Relaxed structures: Fm-3m BaO(100) on I4/mmm Sm2O2Te(101)

7 cells of BaO(100) on 4 of Sm2O2Te(101), with [01-3] along [13-1]; the film is strained by +2.5% and −2.9% in the plane and +0.4% along its normal. The learned potential PET-MAD placed the film on the substrate, for up to three pairs of terminations. DFT then relaxed up to 6 Å on each side of the interface, with the rest of the substrate held and the rest of the film rigid, and the same atoms of each slab alone.

The interface (49 Ba, 89 O, 40 Sm and 20 Te atoms), relaxed in r2SCAN+rVV10:
198
Lattice="-5.9871 6.6445 0 -9.9785 -6.6445 0 0 0 50.4" pbc="T T F"
Sm -9.977 -6.23 7.13
O -7.982 -5.298 7.149
Sm -11.973 0.414 7.13
Sm -7.982 0.414 7.13
Sm -3.99 0.414 7.13
O -9.978 1.346 7.149
O -5.987 1.346 7.149
O -1.995 1.346 7.149
Te -13.975 -1.943 8.061
Te -9.983 -1.943 8.061
Te -5.992 -1.943 8.061
Te -7.987 4.701 8.061
O -9.978 -5.495 9.087
O -11.974 1.149 9.087
O -7.983 1.149 9.087
O -3.991 1.149 9.087
Sm -7.983 -4.475 9.261
Sm -9.979 2.169 9.261
Sm -5.987 2.169 9.261
Sm -1.996 2.169 9.261
Sm -11.975 -0.506 10.602
Sm -7.983 -0.506 10.602
Sm -3.992 -0.506 10.602
Sm -5.987 6.138 10.602
O -13.97 0.574 10.87
O -9.978 0.574 10.87
O -5.987 0.574 10.87
O -1.995 0.574 10.87
Te -9.978 -3.048 11.754
Te -5.987 -3.048 11.754
Te -7.983 3.596 11.754
Te -3.991 3.596 11.754
O -11.974 -0.025 12.706
O -7.983 -0.025 12.706
O -3.991 -0.025 12.706
O -5.987 6.619 12.706
Sm -13.97 1.059 13.047
Sm -9.978 1.059 13.047
Sm -5.987 1.059 13.047
Sm -1.996 1.059 13.047
Sm -11.974 -1.709 14.268
Sm -7.983 -1.709 14.268
Sm -3.991 -1.709 14.268
Sm -5.987 4.936 14.268
O -13.97 -0.625 14.61
O -9.978 -0.625 14.61
O -5.987 -0.625 14.61
O -1.996 -0.625 14.61
Te -9.978 -4.247 15.561
Te -11.974 2.398 15.561
Te -7.983 2.398 15.561
Te -3.991 2.398 15.561
O -11.974 -1.224 16.513
O -7.983 -1.224 16.513
O -3.991 -1.224 16.513
O -5.987 5.42 16.513
Sm -13.97 -0.14 16.854
Sm -9.978 -0.14 16.854
Sm -5.987 -0.14 16.854
Sm -1.996 -0.14 16.854
Sm -11.974 -2.908 18.075
Sm -7.983 -2.908 18.075
Sm -9.979 3.737 18.075
Sm -5.987 3.737 18.075
O -13.97 -1.824 18.417
O -9.978 -1.824 18.417
O -5.987 -1.824 18.417
O -7.983 4.821 18.417
Te -9.978 -5.446 19.368
Te -11.974 1.199 19.368
Te -7.983 1.199 19.368
Te -3.991 1.199 19.368
O -11.975 -2.412 20.322
O -7.987 -2.405 20.316
O -3.991 -2.402 20.307
O -5.989 4.235 20.314
Sm -13.976 -1.295 20.609
Sm -9.982 -1.32 20.644
Sm -5.984 -1.311 20.625
Sm -1.994 -1.294 20.602
Sm -7.962 -4.098 21.888
Sm -9.947 2.568 21.935
Sm -12.025 -4.035 21.971
Sm -6.008 2.636 22.032
O -5.966 -3.033 22.126
O -7.989 3.676 22.14
O -9.988 -3.028 22.191
O -4.014 3.699 22.173
Te -9.983 -6.488 23.08
Te -11.927 0.085 23.216
Te -4.038 0.16 23.24
Te -7.996 0.041 23.359
O -7.93 -3.479 24.115
O -9.936 3.309 24.141
O -6.029 3.482 24.233
O -12.028 -3.353 24.266
Sm -9.947 -2.444 24.328
Sm -5.979 -2.342 24.274
Sm -14.007 -2.101 24.295
Sm -8.045 4.562 24.262
Ba -1.559 1.173 26.032
Ba -13.625 1.542 26.147
O -14.268 -1.105 26.379
O -9.823 -3.5 26.467
O -6.015 -2.779 26.532
Ba -9.654 2.209 26.508
O -8.242 4.96 26.497
Ba -4.838 -0.112 26.849
Ba -5.958 3.412 26.964
Ba -12.087 -2.113 27.15
Ba -8.324 -1.188 27.086
O -10.594 -0.06 27.119
O -3.604 2.135 27.105
O -7.134 1.085 27.194
Ba -8.341 4.985 29.42
Ba -5.996 -2.736 29.506
O -4.745 -0.337 29.479
Ba -9.728 -3.675 29.587
O -8.426 -1.299 29.631
Ba -14.67 -0.707 29.56
Ba -10.95 0.278 29.643
O -13.403 1.627 29.592
O -9.641 2.614 29.581
O -5.939 3.586 29.644
O -12.208 -2.162 29.686
O -1.034 0.677 29.674
Ba -7.255 1.198 29.712
Ba -3.469 2.059 29.683
O -9.76 -3.606 32.364
O -6.053 -2.656 32.364
Ba -12.183 -2.182 32.364
Ba -8.477 -1.232 32.364
O -14.606 -0.758 32.364
Ba -4.77 -0.283 32.364
O -10.9 0.191 32.364
Ba -1.064 0.666 32.364
O -7.194 1.141 32.364
Ba -13.323 1.615 32.364
O -3.488 2.09 32.364
Ba -9.617 2.564 32.364
Ba -5.911 3.514 32.364
O -8.334 4.938 32.364
Ba -9.76 -3.606 35.132
Ba -6.053 -2.656 35.132
O -12.183 -2.182 35.132
O -8.477 -1.232 35.132
Ba -14.606 -0.758 35.132
O -4.77 -0.283 35.132
Ba -10.9 0.191 35.132
O -1.064 0.666 35.132
Ba -7.194 1.141 35.132
O -13.323 1.615 35.132
Ba -3.488 2.09 35.132
O -9.617 2.564 35.132
O -5.911 3.514 35.132
Ba -8.334 4.938 35.132
O -9.76 -3.606 37.9
O -6.053 -2.656 37.9
Ba -12.183 -2.182 37.9
Ba -8.477 -1.232 37.9
O -14.606 -0.758 37.9
Ba -4.77 -0.283 37.9
O -10.9 0.191 37.9
Ba -1.064 0.666 37.9
O -7.194 1.141 37.9
Ba -13.323 1.615 37.9
O -3.488 2.09 37.9
Ba -9.617 2.564 37.9
Ba -5.911 3.514 37.9
O -8.334 4.938 37.9
Ba -9.756 -3.604 40.683
Ba -6.05 -2.654 40.683
O -12.195 -2.174 40.747
O -8.489 -1.225 40.747
Ba -14.602 -0.756 40.683
O -4.783 -0.276 40.747
Ba -10.896 0.193 40.683
O -1.076 0.673 40.747
Ba -7.19 1.142 40.683
O -13.336 1.622 40.747
Ba -3.484 2.092 40.683
O -9.629 2.572 40.747
O -5.923 3.521 40.747
Ba -8.33 4.939 40.683
O -9.765 -3.614 43.276
O -6.059 -2.665 43.276
O -14.612 -0.766 43.276
O -10.905 0.183 43.276
O -7.199 1.132 43.276
O -3.493 2.082 43.276
O -8.34 4.929 43.276
Ba -12.184 -2.183 43.418
Ba -8.478 -1.234 43.418
Ba -4.771 -0.284 43.418
Ba -1.065 0.665 43.418
Ba -13.325 1.614 43.418
Ba -9.618 2.563 43.418
Ba -5.912 3.513 43.418

The strained slab of Fm-3m BaO(100) alone (49 Ba and 49 O atoms), relaxed in r2SCAN+rVV10:
98
Lattice="-5.9871 6.6445 0 -9.9785 -6.6445 0 0 0 30.24" pbc="T T F"
Ba -12.173 -2.197 6.846
Ba -8.469 -1.246 6.846
Ba -4.761 -0.299 6.844
Ba -1.054 0.651 6.846
Ba -13.314 1.602 6.847
Ba -9.608 2.55 6.846
Ba -5.901 3.499 6.846
O -9.842 -3.569 6.987
O -6.135 -2.621 6.987
O -14.69 -0.721 6.987
O -10.982 0.226 6.987
O -7.278 1.177 6.987
O -3.571 2.126 6.987
O -8.418 4.974 6.987
O -12.195 -2.182 9.496
O -8.49 -1.232 9.497
O -4.783 -0.283 9.496
O -1.077 0.666 9.496
O -13.336 1.615 9.496
O -9.63 2.565 9.497
O -5.924 3.514 9.496
Ba -9.757 -3.613 9.579
Ba -6.05 -2.664 9.579
Ba -14.603 -0.767 9.579
Ba -10.897 0.184 9.579
Ba -7.189 1.132 9.578
Ba -3.484 2.081 9.578
Ba -8.331 4.929 9.579
O -9.767 -3.607 12.359
O -6.061 -2.658 12.359
Ba -12.19 -2.183 12.359
Ba -8.484 -1.234 12.359
O -14.613 -0.76 12.359
Ba -4.778 -0.285 12.359
O -10.907 0.19 12.359
Ba -1.071 0.664 12.359
O -7.201 1.139 12.359
Ba -13.331 1.613 12.359
O -3.495 2.088 12.359
Ba -9.624 2.563 12.359
Ba -5.918 3.512 12.359
O -8.341 4.936 12.359
Ba -9.767 -3.607 15.127
Ba -6.061 -2.658 15.127
O -12.19 -2.183 15.127
O -8.484 -1.234 15.127
Ba -14.613 -0.76 15.127
O -4.778 -0.285 15.127
Ba -10.907 0.19 15.127
O -1.071 0.664 15.127
Ba -7.201 1.139 15.127
O -13.331 1.613 15.127
Ba -3.495 2.088 15.127
O -9.624 2.563 15.127
O -5.918 3.512 15.127
Ba -8.341 4.936 15.127
O -9.767 -3.607 17.895
O -6.061 -2.658 17.895
Ba -12.19 -2.183 17.895
Ba -8.484 -1.234 17.895
O -14.613 -0.76 17.895
Ba -4.778 -0.285 17.895
O -10.907 0.19 17.895
Ba -1.071 0.664 17.895
O -7.201 1.139 17.895
Ba -13.331 1.613 17.895
O -3.495 2.088 17.895
Ba -9.624 2.563 17.895
Ba -5.918 3.512 17.895
O -8.341 4.936 17.895
Ba -9.763 -3.605 20.678
Ba -6.057 -2.656 20.678
O -12.202 -2.176 20.742
O -8.496 -1.227 20.742
Ba -14.61 -0.758 20.678
O -4.79 -0.278 20.742
Ba -10.903 0.192 20.678
O -1.083 0.671 20.742
Ba -7.197 1.141 20.678
O -13.343 1.621 20.742
Ba -3.491 2.09 20.678
O -9.636 2.57 20.742
O -5.93 3.519 20.742
Ba -8.337 4.938 20.678
O -9.772 -3.615 23.271
O -6.066 -2.666 23.271
O -14.619 -0.768 23.271
O -10.913 0.181 23.271
O -7.206 1.131 23.271
O -3.5 2.08 23.271
O -8.347 4.928 23.271
Ba -12.191 -2.185 23.414
Ba -8.485 -1.235 23.414
Ba -4.779 -0.286 23.414
Ba -1.072 0.663 23.414
Ba -13.332 1.612 23.414
Ba -9.625 2.561 23.414
Ba -5.919 3.511 23.414
